Relaxed structures from a DFT study of interstitial F at the coincidence interface of C54 TiSi2(001) with bcc Ta(110)

They can include metastable forms and reference structures, such as a clean host or a free molecule. Learned potentials proposed many of the starting structures, and made any amorphous part.

A periodic cell (FSi72Ta60Ti36), relaxed in r2SCAN with the first 33 atoms held:
169
Lattice="7.1153 4.1324 0 -7.2 12.3972 0 -0.6965 -0.1469 22.2986" pbc="T T T"
Ta 2.035 4.507 18.835
Ta 0.564 1.54 19.219
Ta -2.115 6.433 19.221
Ta 0.659 7.025 19.24
Ta 3.507 7.469 19.218
Ta -0.79 9.544 19.167
Ta -2.353 11.867 19.162
Ta -3.794 14.383 19.241
Ta -1.022 14.981 19.207
Ta -0.773 4.052 19.287
Ta 4.842 4.965 19.277
Ta -3.633 8.828 19.296
Ta 0.491 12.584 19.294
Ta 2.095 10.055 19.424
Ta -5.242 11.346 19.424
Si 4.44 3.232 21.324
Si -0.367 5.791 21.334
Si -2.848 10.268 21.32
Si -0.292 11.151 21.319
Si 2.057 1.671 21.457
Si -0.278 2.968 21.527
Ti 2.036 4.512 21.451
Si 4.355 6.055 21.519
Si -3.042 7.256 21.472
Si 2.013 7.353 21.452
Si -0.079 14.169 21.454
Ti -0.282 0.277 21.595
Ti -2.762 4.611 21.595
Ti -0.439 8.493 21.567
Ti -2.695 12.928 21.564
Ti -5.122 8.642 21.68
Si 1.973 9.988 21.915
Si -5.097 11.433 21.916
Si 3.984 3.991 1.289
Si 1.496 5.326 1.295
Ti -0.851 6.71 1.335
Ti -0.868 15.013 1.306
Ti 1.581 2.576 1.392
Si -0.767 3.969 1.375
Si 6.249 5.367 1.361
Ti 3.898 6.751 1.383
Si 1.543 8.117 1.367
Si -0.921 9.446 1.375
Si -0.795 12.271 1.35
Si -3.265 13.602 1.378
Si -3.197 8.127 1.481
Si 3.913 9.462 1.514
Ti -3.153 10.841 1.527
Ti 1.434 10.88 1.517
Si -5.631 12.267 1.516
Si 1.473 13.602 1.466
Ti -0.813 2.591 3.529
Ti 3.943 2.612 3.502
Si 1.594 4.007 3.497
Si 6.345 3.993 3.48
Si -0.861 5.327 3.53
Si 3.889 5.316 3.469
Ti 1.544 6.716 3.49
Si -0.796 8.119 3.525
Ti -0.835 10.869 3.54
Si -0.886 13.62 3.481
Si 1.542 1.234 3.579
Ti -3.192 6.724 3.6
Si 3.963 8.097 3.568
Si 1.511 9.434 3.56
Si -3.227 9.46 3.633
Ti -5.579 10.86 3.593
Si -3.187 12.279 3.578
Si 1.568 12.268 3.578
Si 2.706 3.249 5.642
Ti 5.109 4.671 5.611
Si 2.783 6.044 5.592
Si -6.852 11.607 5.614
Ti 0.323 12.932 5.64
Si -2.031 14.274 5.611
Si 0.408 1.935 5.698
Si -2.036 3.269 5.695
Ti 0.379 4.641 5.661
Si -1.947 6.044 5.736
Si 0.354 7.419 5.658
Si -4.422 7.465 5.659
Ti -1.986 8.791 5.744
Ti 2.75 8.801 5.667
Si -4.359 10.197 5.733
Si 0.412 10.189 5.682
Si -2.073 11.516 5.713
Ti -4.431 12.915 5.684
Si 0.284 14.398 7.637
Si 5.117 3.246 7.655
Ti 2.644 4.658 7.748
Si 0.408 6.062 7.712
Si 2.688 7.32 7.731
Si 2.831 10.307 7.721
Ti 0.376 0.509 7.847
Si 2.783 1.907 7.811
Si 5.125 6.041 7.789
Ti -4.255 8.785 7.841
Si 0.338 11.56 7.785
Si 0.271 3.231 7.878
Ti -2.005 4.657 7.92
Si -1.861 7.379 7.887
Ti 0.459 8.843 7.866
Si -1.886 10.189 7.939
Si -4.436 11.549 7.863
Ti -2.035 12.946 7.857
Si 3.976 3.858 9.6
Si 2.93 8.905 9.638
Si -5.822 9.524 9.561
Ti 1.454 2.218 9.927
Ti 3.817 6.55 9.911
Ti 1.578 11.018 9.932
Ti -0.909 14.977 9.851
Ti -0.358 6.746 9.958
Ti -3.078 11.152 9.967
Si 6.061 5.206 10.051
Si -2.855 6.793 10.126
Si -5.652 11.989 10.134
Si -0.675 12.328 10.096
Si -3.235 13.792 10.134
Si -0.762 3.962 10.22
Si -0.698 9.459 10.201
Si 1.783 4.653 10.399
F 1.606 7.192 10.626
Si -3.793 8.875 10.589
Ta 4.114 3.515 12.102
Ta -2.969 4.894 12.073
Ta -5.892 9.859 12.104
Ta -1.542 2.429 12.239
Ta 1.219 8.59 12.212
Ta -1.583 7.907 12.257
Ta -0.22 10.987 12.298
Ta -7.302 12.36 12.276
Ta -4.477 12.909 12.259
Ta -1.662 13.436 12.303
Ta 1.281 3.042 12.443
Ta -0.182 5.442 12.396
Ta 2.694 6.061 12.426
Ta -4.447 7.299 12.478
Ta -3.027 10.375 12.535
Ta 4.854 5.049 14.543
Ta 0.572 1.422 14.63
Ta -0.855 3.953 14.605
Ta 2.042 4.505 14.608
Ta -2.262 6.412 14.61
Ta 0.585 7.047 14.581
Ta 3.456 7.589 14.577
Ta -0.865 9.472 14.64
Ta -5.204 11.354 14.61
Ta 0.532 12.505 14.617
Ta -3.754 14.414 14.574
Ta -0.927 14.97 14.592
Ta -3.744 8.889 14.701
Ta 1.952 10.005 14.668
Ta -2.33 11.967 14.672
Ta 2.783 6.091 16.842
Ta -1.524 2.437 16.912
Ta 1.284 2.929 16.863
Ta 4.165 3.526 16.867
Ta -2.942 4.927 16.903
Ta -0.12 5.498 16.882
Ta -1.538 7.943 16.909
Ta 1.315 8.555 16.927
Ta -3.043 10.411 16.934
Ta -0.143 11.005 16.931
Ta -7.326 12.338 16.892
Ta -4.487 12.849 16.929
Ta -1.629 13.467 16.889
Ta -4.419 7.389 16.98
Ta -5.872 9.877 16.965

A periodic cell (FSi72Ta60Ti36), relaxed in r2SCAN with the first 33 atoms held:
169
Lattice="7.1153 4.1324 0 -7.2 12.3972 0 -0.6965 -0.1469 22.2986" pbc="T T T"
Ta 2.035 4.507 18.835
Ta 0.564 1.54 19.219
Ta -2.115 6.433 19.221
Ta 0.659 7.025 19.24
Ta 3.507 7.469 19.218
Ta -0.79 9.544 19.167
Ta -2.353 11.867 19.162
Ta -3.794 14.383 19.241
Ta -1.022 14.981 19.207
Ta -0.773 4.052 19.287
Ta 4.842 4.965 19.277
Ta -3.633 8.828 19.296
Ta 0.491 12.584 19.294
Ta 2.095 10.055 19.424
Ta -5.242 11.346 19.424
Si 4.44 3.232 21.324
Si -0.367 5.791 21.334
Si -2.848 10.268 21.32
Si -0.292 11.151 21.319
Si 2.057 1.671 21.457
Si -0.278 2.968 21.527
Ti 2.036 4.512 21.451
Si 4.355 6.055 21.519
Si -3.042 7.256 21.472
Si 2.013 7.353 21.452
Si -0.079 14.169 21.454
Ti -0.282 0.277 21.595
Ti -2.762 4.611 21.595
Ti -0.439 8.493 21.567
Ti -2.695 12.928 21.564
Ti -5.122 8.642 21.68
Si 1.973 9.988 21.915
Si -5.097 11.433 21.916
Si 3.975 3.981 1.291
Si 1.484 5.31 1.285
Ti -0.863 6.699 1.326
Si -0.806 12.259 1.349
Ti -0.878 15.001 1.303
Ti 1.569 2.558 1.387
Si -0.782 3.951 1.374
Si 6.236 5.352 1.36
Ti 3.884 6.737 1.383
Si 1.531 8.107 1.367
Si -0.931 9.44 1.366
Si -3.276 13.591 1.378
Si -3.209 8.115 1.483
Si 3.904 9.449 1.512
Ti -3.164 10.829 1.53
Ti 1.423 10.869 1.514
Si -5.64 12.252 1.517
Si 1.462 13.587 1.466
Ti -0.838 2.576 3.53
Ti 3.923 2.6 3.504
Si 1.581 3.987 3.483
Si 6.33 3.974 3.478
Si -0.891 5.317 3.51
Si 3.857 5.303 3.471
Ti 1.519 6.693 3.471
Si -0.841 8.114 3.508
Ti -0.857 10.857 3.529
Si -0.898 13.603 3.475
Si 1.524 1.217 3.578
Ti -3.222 6.707 3.599
Si 3.93 8.088 3.568
Si -3.251 9.441 3.641
Si 1.485 9.417 3.559
Ti -5.596 10.843 3.595
Si -3.208 12.266 3.582
Si 1.559 12.251 3.586
Si 2.675 3.245 5.65
Ti 0.337 4.605 5.618
Ti 5.083 4.646 5.596
Si 2.725 6.024 5.614
Si 0.32 7.416 5.584
Si -6.87 11.584 5.62
Ti 0.307 12.918 5.641
Si -2.06 14.233 5.593
Si 0.381 1.906 5.688
Si -1.989 5.995 5.729
Si -4.445 7.414 5.68
Si 5.033 7.361 5.681
Ti 2.711 8.768 5.694
Si -4.38 10.181 5.736
Si 0.367 10.189 5.657
Si -2.093 11.492 5.715
Ti -4.455 12.901 5.691
Ti -2.025 8.745 5.773
Si 5.149 3.196 7.613
Si 0.3 6.092 7.575
Si 0.292 14.369 7.645
Ti 0.365 0.502 7.85
Si 2.766 1.904 7.815
Ti 2.563 4.668 7.79
Si 5.076 5.989 7.761
Si 2.592 7.312 7.808
Ti -4.255 8.767 7.832
Ti 0.406 8.84 7.768
Si 2.741 10.241 7.771
Si 0.333 11.546 7.796
Si 0.246 3.248 7.861
Ti -2.167 4.555 7.9
Si -1.895 7.241 7.949
Si -1.892 10.186 7.931
Si -4.448 11.544 7.878
Ti -2.046 12.928 7.854
Si 4.068 3.857 9.537
Si -5.758 9.555 9.574
Ti 0.802 7.018 9.83
Si 2.762 8.788 9.789
Ti -0.895 14.966 9.844
Ti 1.468 2.311 9.926
Ti 3.863 6.557 9.933
Ti 1.605 11.034 9.955
Ti -3.073 11.139 9.985
Si -0.836 3.538 10.08
Si 6.11 5.151 10.102
Si -5.65 12.039 10.132
Si -0.648 12.334 10.085
Si -3.239 13.782 10.129
F -0.443 5.427 10.168
Si -2.721 6.737 10.207
Si -0.565 9.38 10.176
Si 2.093 4.69 10.509
Si -3.711 8.827 10.564
Ta 4.156 3.554 12.071
Ta -2.97 4.899 12.144
Ta -5.875 9.836 12.107
Ta 1.315 8.579 12.16
Ta -1.492 2.434 12.296
Ta -0.138 5.54 12.326
Ta -1.516 7.967 12.258
Ta -0.193 10.973 12.272
Ta -7.267 12.347 12.308
Ta -4.457 12.913 12.261
Ta -1.644 13.431 12.298
Ta 1.299 3.106 12.46
Ta 2.703 6.142 12.47
Ta -4.408 7.324 12.493
Ta -3.025 10.363 12.557
Ta 0.592 1.437 14.636
Ta -0.811 3.983 14.61
Ta 2.043 4.533 14.628
Ta 4.873 5.055 14.561
Ta -2.229 6.43 14.585
Ta 0.613 7.052 14.595
Ta 3.497 7.618 14.618
Ta -0.854 9.476 14.631
Ta -5.187 11.361 14.609
Ta 0.543 12.499 14.609
Ta -3.744 14.429 14.564
Ta -0.916 14.967 14.592
Ta -3.735 8.896 14.716
Ta 1.969 10.006 14.663
Ta -2.312 11.975 14.666
Ta -1.512 2.441 16.921
Ta 1.297 2.932 16.864
Ta 4.178 3.524 16.868
Ta -2.929 4.944 16.909
Ta -0.11 5.5 16.893
Ta 2.795 6.09 16.854
Ta -1.526 7.948 16.905
Ta 1.327 8.564 16.928
Ta -3.038 10.418 16.936
Ta -0.138 11.01 16.927
Ta -7.314 12.339 16.895
Ta -4.481 12.855 16.927
Ta -1.62 13.467 16.885
Ta -4.416 7.395 16.987
Ta -5.864 9.879 16.966

A periodic cell (FSi72Ta60Ti36), relaxed in r2SCAN with the first 33 atoms held:
169
Lattice="7.1153 4.1324 0 -7.2 12.3972 0 -0.6965 -0.1469 22.2986" pbc="T T T"
Ta 2.035 4.507 18.835
Ta 0.564 1.54 19.219
Ta -2.115 6.433 19.221
Ta 0.659 7.025 19.24
Ta 3.507 7.469 19.218
Ta -0.79 9.544 19.167
Ta -2.353 11.867 19.162
Ta -3.794 14.383 19.241
Ta -1.022 14.981 19.207
Ta -0.773 4.052 19.287
Ta 4.842 4.965 19.277
Ta -3.633 8.828 19.296
Ta 0.491 12.584 19.294
Ta 2.095 10.055 19.424
Ta -5.242 11.346 19.424
Si 4.44 3.232 21.324
Si -0.367 5.791 21.334
Si -2.848 10.268 21.32
Si -0.292 11.151 21.319
Si 2.057 1.671 21.457
Si -0.278 2.968 21.527
Ti 2.036 4.512 21.451
Si 4.355 6.055 21.519
Si -3.042 7.256 21.472
Si 2.013 7.353 21.452
Si -0.079 14.169 21.454
Ti -0.282 0.277 21.595
Ti -2.762 4.611 21.595
Ti -0.439 8.493 21.567
Ti -2.695 12.928 21.564
Ti -5.122 8.642 21.68
Si 1.973 9.988 21.915
Si -5.097 11.433 21.916
Si 3.968 3.994 1.299
Si 1.477 5.318 1.291
Ti -0.871 6.698 1.328
Si -0.813 12.266 1.347
Ti -0.885 15.011 1.306
Ti 1.564 2.569 1.395
Si -0.784 3.957 1.384
Si 6.229 5.358 1.368
Ti 3.879 6.74 1.389
Si 1.525 8.106 1.372
Si -0.941 9.438 1.358
Si -3.279 13.601 1.372
Si -3.216 8.114 1.483
Si 3.894 9.448 1.517
Ti -3.17 10.833 1.526
Ti 1.414 10.87 1.51
Si -5.645 12.26 1.516
Si 1.453 13.59 1.461
Ti -0.862 2.587 3.546
Ti 3.892 2.609 3.502
Si 1.555 4.002 3.5
Si 6.304 3.985 3.492
Si -0.914 5.32 3.532
Si 3.835 5.313 3.49
Ti 1.503 6.701 3.489
Si -0.849 8.113 3.508
Ti -0.882 10.86 3.514
Si -0.935 13.613 3.468
Si 1.49 1.225 3.583
Ti -3.236 6.711 3.602
Si 3.919 8.095 3.585
Si -3.274 9.446 3.628
Si 1.468 9.423 3.555
Ti -5.631 10.847 3.59
Si -3.245 12.274 3.57
Si 1.538 12.252 3.582
Ti 5.066 4.673 5.626
Si 2.713 6.057 5.64
Si 0.285 7.405 5.613
Si 0.336 10.193 5.641
Si -6.892 11.573 5.64
Ti 0.27 12.927 5.623
Si -2.09 14.273 5.592
Si 0.355 1.928 5.71
Si 2.654 3.262 5.657
Ti 0.321 4.631 5.658
Si -4.475 7.4 5.682
Si 5.014 7.398 5.72
Ti -2.05 8.751 5.743
Ti 2.676 8.775 5.699
Si -4.417 10.172 5.716
Si -2.122 11.501 5.674
Ti -4.485 12.912 5.684
Si -2 6.019 5.768
Si 5.092 3.221 7.656
Si 0.269 6.084 7.652
Si 0.173 14.324 7.664
Si 2.734 1.921 7.811
Ti 2.547 4.681 7.799
Si 5.048 6.021 7.804
Si 2.567 7.35 7.844
Ti -4.325 8.742 7.821
Ti 0.336 8.86 7.76
Si -1.992 10.211 7.849
Si 2.741 10.211 7.777
Si -4.503 11.528 7.829
Si 0.255 11.578 7.761
Ti -2.143 12.929 7.8
Ti 0.319 0.515 7.853
Si 0.2 3.257 7.903
Ti -2.142 4.635 8.005
Si -2.021 7.324 8.031
Si 3.969 3.853 9.595
Si -5.644 9.772 9.568
Ti 1.474 10.949 9.825
Ti 1.463 2.323 9.937
Ti 0.721 7.078 9.862
Si 2.839 8.863 9.867
Ti -3.254 11.012 9.931
Si -0.897 12.282 9.935
Ti -0.905 14.972 9.876
Ti 3.823 6.551 9.974
Si 6.079 5.212 10.072
Si -5.706 12.132 10.142
Si -3.221 13.72 10.111
Si -0.842 3.826 10.215
Si -3.221 8.407 10.181
Si -0.675 9.457 10.187
Si -1.841 6.19 10.305
Si 1.873 4.779 10.445
F 1.345 12.163 11.444
Ta 4.149 3.527 12.096
Ta -2.837 4.762 12.221
Ta 1.389 8.583 12.162
Ta -5.784 10.098 12.186
Ta -1.46 2.392 12.304
Ta -0.059 5.488 12.251
Ta -1.371 7.889 12.252
Ta -0.231 10.981 12.295
Ta -7.282 12.388 12.311
Ta -4.429 12.904 12.268
Ta -1.605 13.455 12.274
Ta -4.089 7.194 12.353
Ta -2.964 10.259 12.401
Ta 1.344 3.073 12.471
Ta 2.752 6.081 12.472
Ta -0.771 3.958 14.63
Ta 2.081 4.502 14.63
Ta 4.899 5.033 14.588
Ta -2.185 6.416 14.612
Ta 0.651 7.032 14.588
Ta 3.528 7.592 14.639
Ta -3.685 8.886 14.617
Ta -0.804 9.464 14.63
Ta 2.026 10.026 14.601
Ta -5.136 11.369 14.616
Ta -2.273 11.935 14.605
Ta -3.705 14.4 14.573
Ta -0.878 14.955 14.605
Ta 0.624 1.43 14.659
Ta 0.586 12.501 14.652
Ta -1.501 2.433 16.936
Ta 1.31 2.924 16.869
Ta 4.195 3.508 16.875
Ta -2.91 4.937 16.92
Ta -0.095 5.508 16.89
Ta 2.81 6.085 16.858
Ta -1.498 7.953 16.902
Ta 1.353 8.571 16.927
Ta -3.002 10.402 16.913
Ta -0.108 11.002 16.919
Ta -7.3 12.329 16.905
Ta -4.454 12.837 16.929
Ta -1.601 13.447 16.883
Ta -4.389 7.395 16.952
Ta -5.839 9.871 16.965

A periodic cell (FSi72Ta60Ti36), relaxed in r2SCAN with the first 33 atoms held:
169
Lattice="7.1153 4.1324 0 -7.2 12.3972 0 -0.6965 -0.1469 22.2986" pbc="T T T"
Ta 2.035 4.507 18.835
Ta 0.564 1.54 19.219
Ta -2.115 6.433 19.221
Ta 0.659 7.025 19.24
Ta 3.507 7.469 19.218
Ta -0.79 9.544 19.167
Ta -2.353 11.867 19.162
Ta -3.794 14.383 19.241
Ta -1.022 14.981 19.207
Ta -0.773 4.052 19.287
Ta 4.842 4.965 19.277
Ta -3.633 8.828 19.296
Ta 0.491 12.584 19.294
Ta 2.095 10.055 19.424
Ta -5.242 11.346 19.424
Si 4.44 3.232 21.324
Si -0.367 5.791 21.334
Si -2.848 10.268 21.32
Si -0.292 11.151 21.319
Si 2.057 1.671 21.457
Si -0.278 2.968 21.527
Ti 2.036 4.512 21.451
Si 4.355 6.055 21.519
Si -3.042 7.256 21.472
Si 2.013 7.353 21.452
Si -0.079 14.169 21.454
Ti -0.282 0.277 21.595
Ti -2.762 4.611 21.595
Ti -0.439 8.493 21.567
Ti -2.695 12.928 21.564
Ti -5.122 8.642 21.68
Si 1.973 9.988 21.915
Si -5.097 11.433 21.916
Si 3.973 3.976 1.286
Si 1.483 5.311 1.287
Ti -0.864 6.698 1.326
Si -0.808 12.266 1.35
Ti -0.878 15.006 1.301
Ti 1.569 2.562 1.391
Si -0.779 3.954 1.377
Si 6.236 5.355 1.362
Ti 3.884 6.74 1.381
Si 1.529 8.108 1.364
Si -0.932 9.438 1.365
Si -3.275 13.593 1.376
Si -3.211 8.118 1.481
Si 3.904 9.448 1.51
Ti -3.163 10.833 1.528
Ti 1.421 10.87 1.511
Si -5.64 12.258 1.515
Si 1.463 13.597 1.46
Si 3.881 5.293 3.447
Ti -0.841 2.58 3.536
Ti 3.918 2.6 3.502
Si 1.571 3.989 3.491
Si 6.333 3.974 3.485
Si -0.899 5.314 3.519
Ti 1.516 6.694 3.47
Si -0.828 8.112 3.508
Ti -0.864 10.861 3.522
Si -0.909 13.612 3.473
Si 1.515 1.217 3.581
Ti -3.22 6.708 3.589
Si 3.929 8.09 3.573
Si -3.251 9.446 3.634
Si 1.484 9.419 3.551
Ti -5.604 10.849 3.591
Si -3.215 12.274 3.579
Si 1.539 12.261 3.566
Si 2.735 5.955 5.544
Si 2.664 3.221 5.646
Ti 0.322 4.61 5.646
Ti 5.082 4.648 5.602
Si 0.32 7.381 5.606
Si -4.437 7.47 5.638
Si 0.375 10.207 5.645
Si -6.873 11.573 5.637
Ti 0.307 12.936 5.633
Si -2.06 14.254 5.603
Si 0.373 1.912 5.704
Si 5.026 7.372 5.697
Ti 2.701 8.777 5.682
Si -4.375 10.203 5.719
Si -2.09 11.518 5.706
Ti -4.458 12.909 5.695
Si -1.99 6.027 5.752
Ti -2.002 8.771 5.75
Si 5.137 3.209 7.635
Si 2.549 7.126 7.637
Si 0.234 6.047 7.664
Ti 0.399 8.847 7.744
Si 2.788 10.365 7.708
Si 0.301 14.348 7.678
Si 2.751 1.896 7.84
Ti 2.542 4.626 7.77
Si 5.082 5.987 7.779
Ti -4.253 8.787 7.812
Si 0.32 11.563 7.777
Ti 0.355 0.502 7.858
Si 0.192 3.242 7.892
Ti -2.176 4.598 7.948
Si -1.895 10.213 7.91
Si -4.445 11.545 7.873
Ti -2.052 12.939 7.855
Si -1.989 7.312 7.975
Si 2.638 8.667 9.297
Si 3.983 3.84 9.553
Si -5.676 9.553 9.612
Ti -0.901 14.969 9.848
Ti 1.413 2.321 9.944
Ti 3.824 6.529 9.911
Ti 0.765 7.087 9.873
Ti 1.573 11.027 9.923
Ti -3.109 11.072 9.974
Si 6.062 5.181 10.067
Si -5.641 12.038 10.121
Si -0.645 12.339 10.072
Si -3.266 13.762 10.123
Si -0.929 3.805 10.176
Si -1.621 6.13 10.18
Si -0.628 9.43 10.192
Si -3.541 8.597 10.41
Si 1.925 4.766 10.469
F 2.773 9.88 11.205
Ta 4.174 3.576 12.06
Ta -5.872 9.866 12.109
Ta -1.501 7.858 12.21
Ta -1.446 2.401 12.28
Ta -2.768 4.817 12.304
Ta -0.049 5.501 12.26
Ta 1.279 8.57 12.271
Ta -0.232 10.988 12.287
Ta -7.255 12.348 12.279
Ta -4.444 12.885 12.261
Ta -1.652 13.428 12.276
Ta 1.37 3.076 12.48
Ta 2.756 6.169 12.451
Ta -4.441 7.428 12.538
Ta -3.027 10.286 12.49
Ta 0.61 1.421 14.64
Ta -0.785 3.974 14.609
Ta 2.075 4.522 14.621
Ta 4.898 5.047 14.567
Ta -2.224 6.436 14.6
Ta 0.617 7.025 14.597
Ta 3.52 7.599 14.65
Ta -0.844 9.46 14.627
Ta -5.183 11.368 14.61
Ta -2.315 11.956 14.64
Ta 0.539 12.501 14.608
Ta -3.723 14.412 14.56
Ta -0.91 14.965 14.588
Ta -3.725 8.926 14.711
Ta 1.981 10.012 14.698
Ta -1.505 2.434 16.927
Ta 1.302 2.931 16.858
Ta 4.186 3.519 16.867
Ta -2.916 4.939 16.919
Ta -0.095 5.5 16.894
Ta 2.807 6.081 16.862
Ta -1.52 7.945 16.906
Ta 1.331 8.557 16.941
Ta -3.027 10.415 16.931
Ta -0.133 11.008 16.929
Ta -7.31 12.335 16.897
Ta -4.473 12.853 16.925
Ta -1.618 13.459 16.879
Ta -4.414 7.397 16.992
Ta -5.866 9.88 16.967

A periodic cell (FSi72Ta60Ti36), relaxed in r2SCAN with the first 33 atoms held:
169
Lattice="7.1153 4.1324 0 -7.2 12.3972 0 -0.6965 -0.1469 22.2986" pbc="T T T"
Ta 2.035 4.507 18.835
Ta 0.564 1.54 19.219
Ta -2.115 6.433 19.221
Ta 0.659 7.025 19.24
Ta 3.507 7.469 19.218
Ta -0.79 9.544 19.167
Ta -2.353 11.867 19.162
Ta -3.794 14.383 19.241
Ta -1.022 14.981 19.207
Ta -0.773 4.052 19.287
Ta 4.842 4.965 19.277
Ta -3.633 8.828 19.296
Ta 0.491 12.584 19.294
Ta 2.095 10.055 19.424
Ta -5.242 11.346 19.424
Si 4.44 3.232 21.324
Si -0.367 5.791 21.334
Si -2.848 10.268 21.32
Si -0.292 11.151 21.319
Si 2.057 1.671 21.457
Si -0.278 2.968 21.527
Ti 2.036 4.512 21.451
Si 4.355 6.055 21.519
Si -3.042 7.256 21.472
Si 2.013 7.353 21.452
Si -0.079 14.169 21.454
Ti -0.282 0.277 21.595
Ti -2.762 4.611 21.595
Ti -0.439 8.493 21.567
Ti -2.695 12.928 21.564
Ti -5.122 8.642 21.68
Si 1.973 9.988 21.915
Si -5.097 11.433 21.916
Si 3.982 3.995 1.294
Si 1.487 5.322 1.287
Ti -0.858 6.708 1.317
Si -0.8 12.278 1.35
Ti -0.871 15.019 1.307
Ti 1.575 2.575 1.391
Si -0.774 3.962 1.374
Si 6.242 5.365 1.366
Ti 3.891 6.746 1.384
Si 1.535 8.114 1.364
Si -0.924 9.454 1.356
Si -3.268 13.61 1.377
Si -3.201 8.132 1.473
Si 3.909 9.456 1.509
Ti -3.156 10.847 1.522
Ti 1.431 10.884 1.513
Si -5.633 12.27 1.516
Si 1.468 13.6 1.467
Ti -0.831 2.596 3.536
Ti 3.929 2.616 3.508
Si 1.586 4.007 3.491
Si 6.333 3.996 3.491
Si -0.882 5.331 3.506
Si 3.869 5.315 3.479
Ti 1.535 6.704 3.474
Si -0.823 8.119 3.488
Ti -0.856 10.873 3.518
Si -0.897 13.624 3.48
Si 1.525 1.237 3.58
Ti -3.219 6.722 3.582
Si 3.944 8.1 3.57
Si 1.491 9.43 3.55
Si -3.256 9.464 3.616
Ti -5.6 10.863 3.592
Si -3.211 12.29 3.569
Si 1.567 12.261 3.59
Ti 0.338 4.63 5.634
Ti 5.093 4.681 5.623
Si 2.758 6.055 5.619
Si 0.33 7.405 5.585
Si 0.386 10.234 5.635
Si -6.858 11.606 5.634
Ti 0.328 12.954 5.641
Si -2.042 14.284 5.611
Si 0.393 1.937 5.703
Si -2.067 3.261 5.708
Si 2.683 3.264 5.654
Si -2.039 5.995 5.697
Si -4.383 7.439 5.696
Ti -1.984 8.802 5.688
Ti 2.705 8.772 5.683
Si -4.366 10.211 5.719
Si -2.081 11.548 5.688
Ti -4.444 12.932 5.685
Si 0.493 6.02 7.64
Si 5.136 3.242 7.654
Si -1.554 7.229 7.735
Ti 0.394 8.864 7.732
Si 0.279 14.386 7.665
Si 2.777 1.922 7.817
Ti 2.622 4.678 7.791
Si 5.102 6.035 7.808
Si 2.646 7.36 7.837
Ti -4.301 8.809 7.81
Si 2.627 10.175 7.759
Si 0.319 11.578 7.794
Ti 0.369 0.527 7.861
Si 0.247 3.249 7.888
Si -1.913 10.273 7.854
Si -4.447 11.565 7.871
Ti -2.05 12.955 7.855
Ti -2.092 4.626 7.968
F -2.753 7.782 8.772
Si 4.01 3.856 9.595
Si -5.742 9.587 9.597
Si 2.832 8.83 9.845
Ti 1.483 2.303 9.929
Ti 0.74 7.052 9.859
Ti -0.902 14.978 9.867
Ti 3.854 6.523 9.975
Ti 1.567 11.028 9.952
Ti -3.107 11.097 9.981
Si 6.104 5.192 10.09
Si -5.658 12.048 10.134
Si -0.668 12.344 10.08
Si -3.233 13.769 10.138
Si -0.8 3.753 10.232
Si -1.638 5.987 10.248
Si -0.576 9.406 10.167
Si 1.911 4.754 10.468
Si -3.812 8.778 10.675
Ta 4.139 3.538 12.095
Ta -5.898 9.858 12.138
Ta -2.902 4.833 12.212
Ta -1.497 7.865 12.185
Ta 1.337 8.574 12.16
Ta -1.496 2.39 12.32
Ta -0.076 5.481 12.288
Ta -0.206 10.959 12.263
Ta -7.279 12.341 12.305
Ta -4.455 12.893 12.269
Ta -1.651 13.422 12.303
Ta 1.317 3.065 12.462
Ta 2.734 6.112 12.468
Ta -4.41 7.254 12.516
Ta -3.017 10.327 12.552
Ta 0.599 1.416 14.647
Ta -0.8 3.959 14.63
Ta 2.058 4.506 14.631
Ta 4.88 5.035 14.582
Ta -2.22 6.42 14.585
Ta 0.611 7.028 14.581
Ta 3.508 7.593 14.634
Ta -0.865 9.441 14.608
Ta -5.186 11.345 14.616
Ta 0.54 12.473 14.609
Ta -3.737 14.405 14.573
Ta -0.912 14.948 14.601
Ta -3.743 8.88 14.71
Ta 1.964 9.978 14.671
Ta -2.316 11.95 14.665
Ta -1.511 2.431 16.933
Ta 1.298 2.923 16.867
Ta 4.181 3.512 16.874
Ta -2.923 4.937 16.915
Ta -0.105 5.497 16.889
Ta 2.798 6.082 16.858
Ta -1.525 7.94 16.898
Ta 1.325 8.556 16.927
Ta -3.039 10.401 16.934
Ta -0.142 10.997 16.922
Ta -7.311 12.327 16.9
Ta -4.477 12.842 16.933
Ta -1.619 13.451 16.888
Ta -4.418 7.387 16.987
Ta -5.867 9.866 16.966
